Relaxed point defects in BiSbTe3 (R3m)

Each is one defect in a periodic cell, named by the atoms that it adds and removes. Nearby atoms may have rearranged, and its site needn't be the most stable one. Unless it was free, the lattice is the bulk crystal's, which may come from another functional.

One interstitial C atom (Bi10CSb10Te30, charge +3, atomic moments summing to 0.6 μB), relaxed in r2SCAN+rVV10:
51
Lattice="10.8446 -3.7567 0 -4.3378 2.5045 -10.417 0 15.0267 0" pbc="T T T"
Bi 6.495 -1.253 -10.364
Bi 6.522 6.156 -10.353
Bi 4.292 2.425 -10.298
Bi -0.022 2.529 -10.324
Bi -2.169 6.218 -10.339
Bi 2.169 6.296 -10.285
Bi -0.004 10.016 -10.306
Bi 2.175 13.78 -10.317
Bi -2.068 13.873 -10.306
Te 6.485 1.241 -8.587
Te 2.126 1.264 -8.554
Te -0.012 5.021 -8.567
Te 4.331 4.971 -8.616
Te -2.195 8.724 -8.588
Te 2.116 8.796 -8.576
Te 6.465 8.79 -8.572
Te 0.004 12.531 -8.556
Te 4.325 12.543 -8.586
Te -2.186 16.321 -8.561
C 6.558 8.734 -6.352
Te -2.159 3.769 -5.656
Te 2.169 3.754 -5.655
Te 8.469 7.633 -5.699
Te 4.66 7.655 -5.721
Te 6.555 10.95 -5.728
Te 4.368 0.01 -5.64
Te 6.519 3.769 -5.641
Te 0.033 7.491 -5.64
Te 2.197 11.255 -5.618
Te 0.017 14.973 -5.644
Sb -0.006 2.441 -4.035
Sb 4.308 2.53 -3.986
Sb 8.67 2.564 -4.036
Sb 2.188 13.806 -3.954
Sb 6.53 -1.041 -3.933
Sb 2.06 6.146 -3.882
Sb 6.542 6.176 -3.88
Sb 0.106 9.952 -3.921
Sb 8.748 10.012 -3.865
Sb 4.305 10.105 -3.945
Te 6.509 1.23 -2.057
Te 2.121 8.76 -2.096
Te 8.688 -2.496 -2.029
Te 2.176 1.26 -2.035
Te 0.025 5.016 -2.028
Te 4.324 5.012 -2.031
Te 8.687 4.997 -2.003
Te 0.015 12.491 -2.002
Te 4.322 12.513 -1.975
Te 6.495 8.756 -1.944
Bi 8.553 7.608 -0.008

One interstitial C atom (Bi19CSb19Te57, charge +1, atomic moments summing to 0.6 μB), relaxed in r2SCAN+rVV10:
96
Lattice="-4.3378 10.0178 -10.417 -15.1825 3.7567 0 -4.3378 12.5223 10.417" pbc="T T T"
Bi -4.347 10.018 -10.384
Te -17.341 12.518 -8.658
Te -12.99 12.539 -8.665
Te -8.679 12.549 -8.655
Te -8.672 7.503 -5.662
Te -4.325 7.505 -5.679
Te -15.158 11.283 -5.652
Te -10.84 11.292 -5.658
Te -6.502 11.277 -5.675
Te -17.32 15.038 -5.68
Te -13.003 15.036 -5.624
Te -8.686 15.05 -5.638
Te -19.486 18.803 -5.642
Sb -6.489 6.235 -4.025
Sb -10.807 6.282 -3.986
Sb -17.348 10.017 -4.037
Sb -8.668 10.032 -4.021
Sb -4.316 10.034 -4.049
Sb -12.959 10.058 -3.988
Sb -15.144 13.777 -4.019
Sb -6.505 13.796 -4.02
Sb -17.31 17.541 -4.028
Sb -10.803 13.775 -3.944
Sb -13.083 17.454 -3.868
Sb -8.651 17.526 -3.945
Te -6.509 8.758 -2.114
Te -17.314 12.488 -2.079
Te -8.645 12.502 -2.066
Te -19.524 16.309 -2.102
Te -13.002 5.018 -2.027
Te -8.662 5.018 -2.049
Te -4.33 5.07 -2.032
Te -15.172 8.797 -2.03
Te -10.83 8.774 -2.048
Te -12.995 12.518 -2.032
Te -15.223 16.239 -2.001
Te -10.835 16.246 -1.995
Te -6.506 16.267 -2.034
Te -17.308 20.017 -2.01
Te -13.01 20.028 -2.005
Te -8.675 20.044 -2.021
Bi -6.339 11.149 -0.064
Bi -17.554 14.89 -0.067
Bi -10.843 3.753 0.03
Bi -6.496 3.801 0.013
Bi -2.205 3.807 0.034
Bi -13.01 7.52 0.046
Bi -8.672 7.522 0.021
Bi -4.351 7.748 -0.005
Bi -10.795 11.257 0.012
Bi -8.65 14.965 0.032
Bi -19.526 18.767 0.042
Bi -10.841 18.761 0.034
Bi -21.709 22.525 0.026
Bi -17.352 22.53 0.04
Bi -13.021 22.542 0.038
Bi -15.173 11.306 0.097
Bi -13.044 15.001 0.062
Bi -15.224 18.722 0.084
C -4.357 10.047 0.875
Te -6.462 6.35 1.744
Te -8.581 10.02 1.732
Te -6.453 13.683 1.739
Te -17.403 17.429 1.749
Te -15.193 6.288 1.751
Te -10.813 6.272 1.76
Te -12.976 10.031 1.771
Te -17.402 10.105 1.753
Te -10.835 13.75 1.765
Te -15.279 13.794 1.768
Te -13.001 17.505 1.783
Te -8.66 17.492 1.763
Te -19.521 21.28 1.76
Te -15.186 21.274 1.773
Te -10.839 21.279 1.764
Te -4.45 10.114 2.916
Te -6.585 8.702 4.832
Te -10.804 8.761 4.796
Te -17.273 12.478 4.838
Te -12.996 12.519 4.804
Te -8.666 12.538 4.812
Te -15.169 16.285 4.786
Te -10.829 16.256 4.775
Te -6.484 16.278 4.796
Te -19.51 16.391 4.833
Te -17.343 20.059 4.796
Sb -10.814 11.285 6.45
Sb -12.991 15.041 6.447
Sb -15.1 11.243 6.483
Sb -6.53 11.276 6.478
Sb -17.293 15.057 6.473
Sb -8.657 15.059 6.483
Sb -19.467 18.935 6.513
Te -15.17 13.782 8.388
Te -10.834 13.799 8.402
Te -6.501 13.791 8.402

One interstitial N atom (Bi10NSb10Te30, charge -3), relaxed in r2SCAN+rVV10:
51
Lattice="10.8446 -3.7567 0 -4.3378 2.5045 -10.417 0 15.0267 0" pbc="T T T"
Bi 6.495 -1.237 -10.393
Bi 4.315 2.443 -10.369
Bi 0.014 2.464 -10.392
Bi 2.193 6.302 -10.294
Bi -0.017 10.032 -10.297
Bi 4.365 10.036 -10.329
Bi 2.123 13.792 -10.314
Te -2.183 16.268 -8.658
Te 6.503 1.22 -8.64
Te -0.022 5.025 -8.596
Te 4.361 4.979 -8.639
Te -2.201 8.739 -8.607
Te 6.541 8.739 -8.588
Te -0.04 12.616 -8.56
Te 4.318 12.555 -8.569
Te 2.152 1.336 -8.541
Te 2.155 8.838 -8.546
Te 3.987 7.271 -5.891
Te -1.833 10.965 -5.81
Te 6.53 3.655 -5.665
Te 2.167 11.289 -5.675
Te 6.512 11.667 -5.726
Te 0.067 15.024 -5.688
Te 4.369 0.074 -5.565
Te 2.169 3.71 -5.597
Te -2.144 3.767 -5.592
Te 0.025 7.444 -5.599
N 6.496 8.726 -4.965
Sb 6.453 6.708 -4.41
Sb 4.742 9.739 -4.375
Sb 8.238 9.688 -4.317
Sb -0.03 2.39 -3.976
Sb 8.638 2.587 -3.951
Sb 2.119 13.759 -4.034
Sb 6.514 -1.116 -3.867
Sb 4.37 2.585 -3.942
Sb 2.098 6.174 -3.889
Sb 0.172 9.994 -3.948
Te 8.647 -2.526 -2.002
Te 2.169 1.233 -1.995
Te -0.03 4.957 -1.996
Te 8.678 5.066 -1.977
Te 2.261 8.721 -1.982
Te -0.004 12.505 -2.024
Te 4.356 12.515 -1.982
Te 6.509 1.351 -1.931
Te 4.381 5.078 -1.941
Te 6.539 8.846 -1.731
Bi -0.002 7.548 -0.067
Bi 2.215 3.776 0
Bi 2.138 11.263 -0.02

One interstitial N atom (Bi10NSb10Te30, charge -1), loosely relaxed in r2SCAN+rVV10:
51
Lattice="10.8446 -3.7567 0 -4.3378 2.5045 -10.417 0 15.0267 0" pbc="T T T"
Bi -4.303 2.531 -10.365
Bi -2.104 6.285 -10.365
Bi -4.289 10.03 -10.398
Bi -0.038 10.058 -10.4
Bi -2.118 13.755 -10.406
Bi 4.423 10.012 -10.251
Bi 2.172 13.849 -10.272
Te 4.337 4.963 -8.716
Te 2.146 1.343 -8.599
Te 6.508 1.302 -8.624
Te 0.009 5.003 -8.65
Te -2.129 8.789 -8.584
Te 2.109 8.784 -8.636
Te -0.015 12.564 -8.583
Te 4.355 12.568 -8.556
Te -2.168 16.291 -8.646
Te 6.555 8.755 -8.538
Te 3.905 7.541 -6.181
Te 4.381 0.011 -5.661
Te 2.146 3.734 -5.663
Te -0.081 7.526 -5.728
Te 6.622 11.232 -5.672
Te 0.056 15.062 -5.667
Te -2.167 3.781 -5.645
Te 6.501 3.908 -5.606
Te -2.036 11.261 -5.628
Te 2.191 11.364 -5.622
N 5.343 7.774 -4.719
Sb 2.079 6.302 -4.233
Sb 6.531 -1.268 -4.003
Sb -0.015 2.53 -3.951
Sb 4.377 2.582 -3.971
Sb 8.656 2.562 -3.965
Sb 4.682 9.628 -4.038
Sb 0.123 10.121 -4.003
Sb 8.792 10.063 -4.018
Sb 2.225 13.771 -4.008
Sb 6.658 6.442 -3.838
Te 6.49 1.251 -2.053
Te 8.675 -2.514 -2.047
Te 2.166 1.314 -2
Te 0 5.031 -2.042
Te 4.35 5.063 -2.039
Te 2.224 8.742 -2.021
Te 0.027 12.527 -1.997
Te 4.362 12.486 -2.013
Te 8.807 5.004 -1.913
Te 6.638 8.851 -1.839
Bi 4.342 -0.023 -0.021
Bi 8.736 0.013 -0.017
Bi 6.507 3.782 -0.047

One interstitial P atom (Bi10PSb10Te30, charge -3), relaxed in r2SCAN+rVV10:
51
Lattice="10.8446 -3.7567 0 -4.3378 2.5045 -10.417 0 15.0267 0" pbc="T T T"
Bi 6.491 -1.234 -10.357
Bi -0.004 2.476 -10.366
Bi -2.129 6.294 -10.407
Bi 4.291 2.463 -10.303
Bi 0.013 10.024 -10.284
Bi 2.131 13.763 -10.321
Bi 2.184 6.316 -10.221
Te 6.49 8.681 -8.804
Te 6.499 1.236 -8.606
Te 4.36 4.988 -8.602
Te -0.041 5.05 -8.561
Te -2.22 8.749 -8.632
Te 4.324 12.512 -8.611
Te -0.062 12.59 -8.572
Te -2.208 16.255 -8.632
Te 2.108 1.284 -8.517
Te 2.204 8.87 -8.497
Te 6.521 3.731 -5.669
Te 3.892 7.185 -5.71
P 6.57 8.812 -5.683
Te -1.69 10.895 -5.658
Te 2.248 11.236 -5.663
Te 0.018 14.926 -5.744
Te 2.13 3.653 -5.609
Te -2.163 3.789 -5.602
Te 0.057 7.409 -5.562
Te 6.507 11.887 -5.57
Te 4.38 0.111 -5.54
Sb 6.563 6.611 -4.345
Sb 4.609 9.798 -4.337
Sb 8.41 9.925 -4.29
Sb -0.06 2.377 -4.001
Sb 8.643 2.602 -3.99
Sb 2.17 13.73 -3.987
Sb 4.341 2.606 -3.912
Sb 0.25 9.916 -3.868
Sb 6.529 -0.981 -3.774
Sb 2.056 6.088 -3.82
Te 8.625 -2.512 -1.956
Te 2.162 1.224 -2.017
Te -0.114 4.827 -2.005
Te 8.678 5.053 -2.028
Te 0.008 12.519 -2.041
Te 4.35 12.547 -1.997
Te 4.403 5.073 -1.924
Te 2.312 8.647 -1.919
Te 6.493 8.845 -1.888
Te 6.48 1.454 -1.824
Bi -0.016 7.473 -0.139
Bi 2.157 11.289 -0.059
Bi 8.635 7.518 -0.035

One interstitial P atom (Bi10PSb10Te30, charge -1), loosely relaxed in r2SCAN+rVV10:
51
Lattice="10.8446 -3.7567 0 -4.3378 2.5045 -10.417 0 15.0267 0" pbc="T T T"
Bi 4.381 2.501 -10.376
Bi 2.183 6.296 -10.4
Bi 4.406 10.025 -10.384
Bi -2.108 13.79 -10.371
Bi 6.537 -1.224 -10.342
Bi 0.013 2.516 -10.348
Bi -2.113 6.307 -10.338
Bi 2.194 13.821 -10.281
Te 4.339 4.938 -8.681
Te 2.085 8.886 -8.733
Te 2.153 1.31 -8.552
Te 6.511 1.295 -8.592
Te 0.01 5.055 -8.58
Te -2.104 8.806 -8.605
Te 6.52 8.77 -8.646
Te -0.021 12.54 -8.59
Te 4.365 12.526 -8.58
Te -2.174 16.295 -8.59
Te 3.457 7.255 -6.225
Te 0.071 14.981 -5.672
Te 4.403 0.008 -5.646
Te 2.115 3.7 -5.581
Te -2.153 3.759 -5.644
Te 6.51 3.832 -5.625
Te -0.067 7.479 -5.62
Te -2.012 11.212 -5.592
Te 2.279 11.264 -5.625
Te 6.648 11.424 -5.613
P 5.628 8.102 -5.507
Sb 6.566 -1.162 -3.952
Sb 0.006 2.47 -3.958
Sb 8.631 2.547 -3.956
Sb 0.159 10.039 -3.972
Sb 4.679 10.016 -3.989
Sb 2.263 13.741 -3.988
Sb 4.345 2.546 -3.941
Sb 2.039 6.22 -3.946
Sb 6.686 6.353 -3.921
Sb 8.806 10.064 -3.95
Te 8.674 -2.563 -2.011
Te 2.183 1.271 -2.002
Te 6.481 1.296 -1.979
Te -0.051 4.932 -2
Te 4.347 5.054 -2.039
Te 2.202 8.763 -2.035
Te 0.05 12.552 -2.025
Te 8.789 4.977 -1.939
Te 6.59 8.845 -1.929
Te 4.369 12.568 -1.938
Bi 4.319 7.577 -0.061
Bi 0.06 7.511 -0.007

One interstitial P atom (Bi10PSb10Te30, charge +1), relaxed in r2SCAN+rVV10:
51
Lattice="10.8446 -3.7567 0 -4.3378 2.5045 -10.417 0 15.0267 0" pbc="T T T"
Bi 2.156 6.238 -10.379
Bi 6.471 6.291 -10.357
Bi 4.296 10 -10.402
Bi -0.035 10.049 -10.287
Bi 6.532 13.749 -10.308
Bi -2.189 13.84 -10.261
P 2.207 1.204 -9.505
Te 6.438 1.273 -8.682
Te -0.031 4.94 -8.67
Te 4.295 4.925 -8.706
Te 4.25 12.527 -8.654
Te -2.216 8.732 -8.627
Te 2.11 8.744 -8.606
Te 6.443 8.803 -8.587
Te -0.01 12.585 -8.564
Te -2.157 16.352 -8.552
Te 2.74 1.671 -7.17
Te -2.136 11.177 -5.76
Te -2.181 3.732 -5.679
Te 6.463 3.715 -5.688
Te 4.361 7.489 -5.722
Te 2.163 11.222 -5.678
Te 6.56 11.212 -5.72
Te -0.004 14.971 -5.707
Te 4.382 -0.158 -5.583
Te 0.022 7.535 -5.643
Te 2.084 4.069 -5.448
Sb 6.504 6.234 -4.09
Sb 8.727 9.889 -4.109
Sb 4.383 10.006 -4.07
Sb 6.653 -1.395 -3.957
Sb 8.662 2.53 -4.021
Sb -0.025 2.555 -4.006
Sb -0.029 10.023 -3.979
Sb 2.122 13.702 -4.016
Sb 4.329 2.599 -3.864
Sb 2.162 6.543 -3.812
Te 8.667 -2.625 -2.123
Te 2.094 1.255 -2.059
Te 6.469 1.263 -2.098
Te 0.053 5.094 -2.098
Te 6.481 8.663 -2.094
Te 4.295 12.477 -2.086
Te 4.337 5.045 -2.028
Te 8.656 4.979 -2.038
Te 2.138 8.892 -1.951
Te -0.05 12.497 -2.015
Bi 8.717 -0.042 -0.171
Bi 4.298 -0.023 -0.092
Bi 6.464 11.113 -0.115
Bi 2.167 3.726 -0.007

One interstitial P atom (Bi10PSb10Te30, atomic moments summing to 0.6 μB), relaxed in r2SCAN+rVV10:
51
Lattice="10.8446 -3.7567 0 -4.3378 2.5045 -10.417 0 15.0267 0" pbc="T T T"
Bi 6.494 -1.228 -10.4
Bi 4.345 9.998 -10.38
Bi -2.131 6.229 -10.341
Bi 2.189 6.223 -10.336
Bi 6.515 6.264 -10.321
Bi -0.015 10.046 -10.265
Bi -2.186 13.833 -10.289
P 2.11 1.173 -9.658
Te 0.029 4.854 -8.699
Te 4.297 12.56 -8.656
Te 6.461 1.259 -8.615
Te 4.317 4.927 -8.617
Te -2.184 8.74 -8.562
Te 2.159 8.738 -8.583
Te 6.484 8.792 -8.558
Te 0.028 12.623 -8.581
Te -2.16 16.369 -8.629
Te 1.925 1.665 -7.327
Te 4.338 0.005 -5.674
Te -2.193 3.744 -5.719
Te 6.529 3.678 -5.702
Te 4.386 7.442 -5.708
Te -2.129 11.191 -5.687
Te 2.187 11.217 -5.702
Te 6.543 11.197 -5.746
Te -0.083 14.956 -5.655
Te 0.086 7.518 -5.596
Te 2.215 4.079 -5.394
Sb 6.498 -1.259 -4.095
Sb 4.383 10 -4.113
Sb 8.694 2.484 -4.032
Sb 6.533 6.193 -4.045
Sb 8.646 9.936 -4.006
Sb -0.001 10.017 -3.952
Sb 2.159 13.743 -4.045
Sb -0.031 2.591 -3.94
Sb 4.364 2.567 -3.935
Sb 2.24 6.49 -3.774
Te 4.318 12.441 -2.151
Te 8.694 -2.562 -2.096
Te 6.546 1.25 -2.093
Te 2.068 1.305 -2.113
Te 6.475 8.591 -2.092
Te 4.367 5.028 -1.951
Te 8.695 4.966 -2.024
Te 0.061 5.056 -2.027
Te -0.022 12.53 -2.003
Te 2.171 8.882 -1.877
Bi 4.265 -0.043 -0.247
Bi 6.53 11.098 -0.155
Bi 8.738 -0.029 -0.096

One interstitial Co atom (Bi10CoSb10Te30, charge +3, atomic moments summing to 1.9 μB), loosely relaxed in r2SCAN+rVV10:
51
Lattice="10.8446 -3.7567 0 -4.3378 2.5045 -10.417 0 15.0267 0" pbc="T T T"
Bi -0.016 2.534 -10.378
Bi 6.504 -1.229 -10.349
Bi -2.157 6.237 -10.336
Bi 2.169 6.327 -10.269
Bi 0.01 10.013 -10.273
Bi 2.184 13.778 -10.346
Bi 4.29 2.46 -10.236
Te 6.505 8.771 -8.959
Te 2.114 1.259 -8.566
Te 6.497 1.267 -8.563
Te -0.012 5.028 -8.58
Te 4.329 5.05 -8.587
Te -2.22 8.777 -8.597
Te 2.164 8.833 -8.573
Te 4.331 12.534 -8.623
Te -0.026 12.557 -8.592
Te -2.171 16.31 -8.61
Co 6.497 8.805 -6.47
Te 2.168 3.737 -5.678
Te -2.162 3.764 -5.695
Te 6.505 3.777 -5.673
Te 0.04 7.502 -5.661
Te 4.359 7.538 -5.708
Te -2.214 11.331 -5.664
Te 2.18 11.285 -5.672
Te 6.56 11.28 -5.685
Te 0 14.988 -5.682
Te 4.379 0.05 -5.643
Sb -0.021 2.45 -4.067
Sb 8.678 2.564 -4.085
Sb 4.338 10.066 -4.065
Sb 4.304 2.554 -3.969
Sb 2.225 13.819 -4.006
Sb 6.528 -1.019 -3.87
Sb 2.045 6.129 -3.872
Sb 6.529 6.237 -3.941
Sb 0.152 9.946 -3.883
Sb 8.712 10.048 -3.912
Te 0.002 4.954 -2.088
Te 8.654 5.022 -2.055
Te 2.166 8.801 -2.088
Te 4.381 12.574 -2.064
Te 8.695 -2.449 -1.992
Te 2.177 1.271 -2.031
Te 6.532 1.292 -2.036
Te 4.326 5.035 -2.007
Te 6.448 8.812 -2.043
Te 0.012 12.558 -2.022
Bi 8.59 7.613 -0.114
Bi 0.002 7.359 -0.039
Bi 2.302 11.38 -0.015

One interstitial Co atom (Bi10CoSb10Te30, charge +1, atomic moments summing to 1.9 μB), loosely relaxed in r2SCAN+rVV10:
51
Lattice="10.8446 -3.7567 0 -4.3378 2.5045 -10.417 0 15.0267 0" pbc="T T T"
Bi 0.005 2.49 -10.393
Bi 4.35 2.487 -10.363
Bi -2.164 6.208 -10.395
Bi 2.188 6.261 -10.393
Bi -4.31 9.986 -10.358
Bi 4.328 10.054 -10.353
Bi 2.164 13.819 -10.385
Bi 6.479 13.753 -10.377
Bi -0.02 10.001 -10.335
Te 6.503 1.235 -8.621
Te 2.147 1.274 -8.612
Te -0.009 4.993 -8.64
Te 4.334 5.026 -8.627
Te -2.184 8.722 -8.619
Te 2.141 8.772 -8.619
Te 6.583 8.817 -8.584
Te -0.094 12.577 -8.596
Te 4.282 12.554 -8.61
Te -2.195 16.196 -8.613
Co -2.175 13.752 -7.128
Te 4.375 -0.009 -5.657
Te -2.154 3.798 -5.653
Te 0.001 7.508 -5.665
Te 4.353 7.474 -5.667
Te 2.23 11.224 -5.68
Te 6.582 11.219 -5.704
Te -2.147 11.322 -5.694
Te -0.072 14.976 -5.708
Te 2.162 3.727 -5.648
Te 6.516 3.766 -5.629
Sb 6.547 -1.198 -4.027
Sb 4.322 2.502 -3.961
Sb -0.036 2.553 -3.99
Sb 8.672 2.571 -3.962
Sb 2.153 6.247 -4.012
Sb 6.483 6.266 -3.966
Sb 4.348 9.942 -3.986
Sb 0.055 10.023 -4.004
Sb 8.676 10.014 -3.983
Sb 2.209 13.713 -4.008
Te 2.174 8.761 -2.085
Te 4.333 12.524 -2.08
Te 8.665 -2.508 -1.975
Te 2.149 1.23 -2.045
Te 6.492 1.23 -2.024
Te 0 5.01 -2.023
Te 4.341 5.038 -2.027
Te 8.699 5.031 -2.011
Te 6.507 8.762 -1.972
Te 0.001 12.519 -2.041
Bi 2.167 11.273 -0.087

One interstitial Co atom (Bi10CoSb10Te30, charge -1), loosely relaxed in r2SCAN+rVV10:
51
Lattice="10.8446 -3.7567 0 -4.3378 2.5045 -10.417 0 15.0267 0" pbc="T T T"
Bi 6.517 -1.256 -10.377
Bi 0.007 2.515 -10.397
Bi 4.345 2.505 -10.393
Bi 2.163 6.258 -10.397
Bi 6.507 6.251 -10.412
Bi 4.372 9.982 -10.376
Bi -2.155 13.779 -10.387
Bi 2.174 13.825 -10.368
Bi -0.087 9.998 -10.341
Te 6.477 1.233 -8.623
Te 2.171 1.329 -8.602
Te -0.038 5.022 -8.634
Te 4.296 5.032 -8.638
Te -2.252 8.727 -8.602
Te 2.128 8.756 -8.639
Te 6.536 8.751 -8.63
Te -0.009 12.542 -8.617
Te 4.328 12.509 -8.629
Te -2.178 16.288 -8.621
Te 0.092 15.067 -5.76
Te 4.376 -0.048 -5.675
Te 6.528 3.619 -5.737
Te -2.13 3.7 -5.685
Te 2.236 3.793 -5.683
Te 0.017 7.532 -5.68
Te 4.444 7.556 -5.69
Te 6.531 11.15 -5.728
Te -2.248 11.315 -5.706
Te 2.077 11.299 -5.749
Co 6.552 8.821 -4.309
Sb 0.063 2.485 -4.066
Sb 8.672 2.5 -4.056
Sb 2.144 13.766 -4.101
Sb 6.529 -1.294 -4.012
Sb 4.374 2.497 -4.026
Sb 2.182 6.295 -3.988
Sb 6.495 6.287 -3.959
Sb -0.036 10.082 -4.04
Sb 4.359 10.041 -3.946
Sb 8.691 10.036 -3.907
Te 6.516 1.228 -2.064
Te 0.024 5.021 -2.059
Te 8.695 -2.464 -2.024
Te 2.169 1.236 -2.035
Te 4.3 5.011 -2.019
Te 8.667 4.994 -2.026
Te 2.142 8.758 -2.024
Te 0.008 12.491 -2.013
Te 4.357 12.529 -2.011
Te 6.474 8.747 -1.815
Bi 2.155 3.735 -0.016

One interstitial Co atom (Bi10CoSb10Te30, atomic moments summing to 1.1 μB), loosely relaxed in r2SCAN+rVV10:
51
Lattice="10.8446 -3.7567 0 -4.3378 2.5045 -10.417 0 15.0267 0" pbc="T T T"
Bi -0.004 2.515 -10.398
Bi 4.331 2.511 -10.395
Bi 2.162 6.257 -10.404
Bi 6.499 6.25 -10.399
Bi 4.383 10.005 -10.364
Bi -2.147 13.772 -10.373
Bi -4.324 17.519 -10.386
Bi -0.08 9.997 -10.348
Bi 2.182 13.848 -10.321
Te -0.037 5.023 -8.656
Te 2.132 8.75 -8.651
Te 6.49 1.249 -8.642
Te 2.164 1.346 -8.586
Te 4.291 5.039 -8.64
Te -2.265 8.735 -8.614
Te 6.534 8.744 -8.632
Te -0.003 12.527 -8.607
Te 4.343 12.531 -8.616
Te -2.176 16.29 -8.623
Te 4.384 -0.047 -5.68
Te 6.526 3.635 -5.748
Te -2.135 3.706 -5.69
Te 2.222 3.777 -5.69
Te 0.011 7.528 -5.69
Te 4.427 7.542 -5.689
Te 6.535 11.153 -5.698
Te -2.239 11.314 -5.688
Te 2.092 11.298 -5.746
Te 0.092 15.052 -5.736
Co 6.54 8.802 -4.277
Sb 0.054 2.496 -4.065
Sb 8.682 2.487 -4.053
Sb 2.162 13.777 -4.081
Sb 6.533 -1.276 -3.983
Sb 4.364 2.484 -4.035
Sb 6.496 6.187 -4.004
Sb 2.174 6.283 -3.99
Sb -0.035 10.052 -4.033
Sb 4.289 10.064 -3.974
Sb 8.729 10.041 -3.876
Te 6.515 1.233 -2.071
Te 0.012 5.03 -2.07
Te 4.326 5.029 -2.059
Te 8.657 5.025 -2.054
Te 8.69 -2.467 -2.011
Te 2.178 1.239 -2.047
Te 2.144 8.764 -2.047
Te 0.021 12.49 -2.015
Te 4.368 12.506 -2.021
Te 6.471 8.762 -1.8
Bi 2.145 3.739 -0.016

One interstitial Co atom (Bi10CoSb10Te30, charge +2, atomic moments summing to 2.6 μB), loosely relaxed in r2SCAN+rVV10:
51
Lattice="10.8446 -3.7567 0 -4.3378 2.5045 -10.417 0 15.0267 0" pbc="T T T"
Bi 6.513 -1.227 -10.366
Bi -0.011 2.536 -10.378
Bi -2.155 6.239 -10.356
Bi 4.297 2.447 -10.258
Bi 2.174 6.326 -10.296
Bi 0.017 10.014 -10.293
Bi 2.19 13.779 -10.348
Te 6.501 8.766 -8.973
Te 2.115 1.264 -8.574
Te 6.496 1.269 -8.572
Te -0.016 5.036 -8.594
Te 4.326 5.043 -8.612
Te -2.221 8.776 -8.615
Te 2.166 8.828 -8.592
Te -0.02 12.549 -8.6
Te 4.336 12.534 -8.633
Te -2.169 16.312 -8.616
Co 6.494 8.804 -6.481
Te 2.167 3.741 -5.674
Te -2.159 3.768 -5.685
Te 6.501 3.788 -5.665
Te 0.04 7.503 -5.652
Te 4.355 7.557 -5.673
Te -2.213 11.326 -5.652
Te 2.19 11.287 -5.658
Te 6.555 11.28 -5.652
Te 0.001 14.983 -5.664
Te 4.381 0.047 -5.639
Sb -0.021 2.444 -4.054
Sb 8.669 2.568 -4.078
Sb 4.303 2.558 -3.973
Sb 4.338 10.072 -4.029
Sb 2.223 13.817 -3.992
Sb 6.527 -1.008 -3.871
Sb 2.043 6.119 -3.865
Sb 6.537 6.245 -3.933
Sb 0.165 9.94 -3.887
Sb 8.708 10.041 -3.905
Te -0.015 4.951 -2.085
Te 8.652 5.025 -2.051
Te 2.159 8.793 -2.083
Te 4.384 12.58 -2.051
Te 8.693 -2.462 -1.995
Te 2.173 1.269 -2.026
Te 6.525 1.297 -2.037
Te 4.315 5.032 -2.01
Te 6.439 8.81 -2.027
Te 0.015 12.554 -2.019
Bi 8.597 7.621 -0.118
Bi 0.003 7.355 -0.048
Bi 2.307 11.381 -0.022

One interstitial Fe atom (Bi10FeSb10Te30, charge +2, atomic moments summing to 3.7 μB), loosely relaxed in r2SCAN+rVV10:
51
Lattice="10.8446 -3.7567 0 -4.3378 2.5045 -10.417 0 15.0267 0" pbc="T T T"
Bi 0.032 2.504 -10.408
Bi -2.172 6.188 -10.401
Bi 6.527 6.205 -10.361
Bi 2.177 6.277 -10.383
Bi 4.309 10.067 -10.369
Bi 2.195 13.845 -10.372
Bi 6.458 13.773 -10.388
Bi 4.346 2.516 -10.313
Bi -0.034 9.953 -10.334
Te -2.18 16.181 -8.677
Te 6.506 1.244 -8.61
Te 2.139 1.287 -8.588
Te -0.01 4.988 -8.64
Te 4.33 5.046 -8.606
Te -2.189 8.705 -8.622
Te 2.146 8.781 -8.609
Te 6.586 8.804 -8.638
Te -0.084 12.561 -8.64
Te 4.294 12.556 -8.6
Fe -2.189 13.744 -7.156
Te 4.378 -0.016 -5.673
Te 2.158 3.71 -5.671
Te -2.15 3.819 -5.655
Te 0.003 7.501 -5.676
Te 4.355 7.462 -5.685
Te 2.227 11.213 -5.689
Te -0.099 14.969 -5.66
Te 6.518 3.774 -5.638
Te 6.617 11.213 -5.637
Te -2.163 11.37 -5.608
Sb 2.148 6.22 -4.051
Sb 6.556 -1.145 -4.029
Sb 4.326 2.493 -3.975
Sb -0.037 2.568 -3.996
Sb 8.677 2.587 -3.963
Sb 6.454 6.248 -3.957
Sb 4.314 9.92 -3.999
Sb 0.074 10.003 -3.993
Sb 2.221 13.71 -4.011
Sb 8.656 10.04 -3.808
Te 2.155 1.226 -2.058
Te 2.17 8.728 -2.111
Te 4.352 12.525 -2.096
Te 8.672 -2.467 -1.952
Te 6.507 1.245 -2.03
Te 0.001 5.006 -2.03
Te 4.334 5.015 -2.035
Te 8.701 5.033 -2.007
Te 6.491 8.763 -1.961
Te 0.011 12.518 -2.035
Bi 2.188 11.256 -0.193
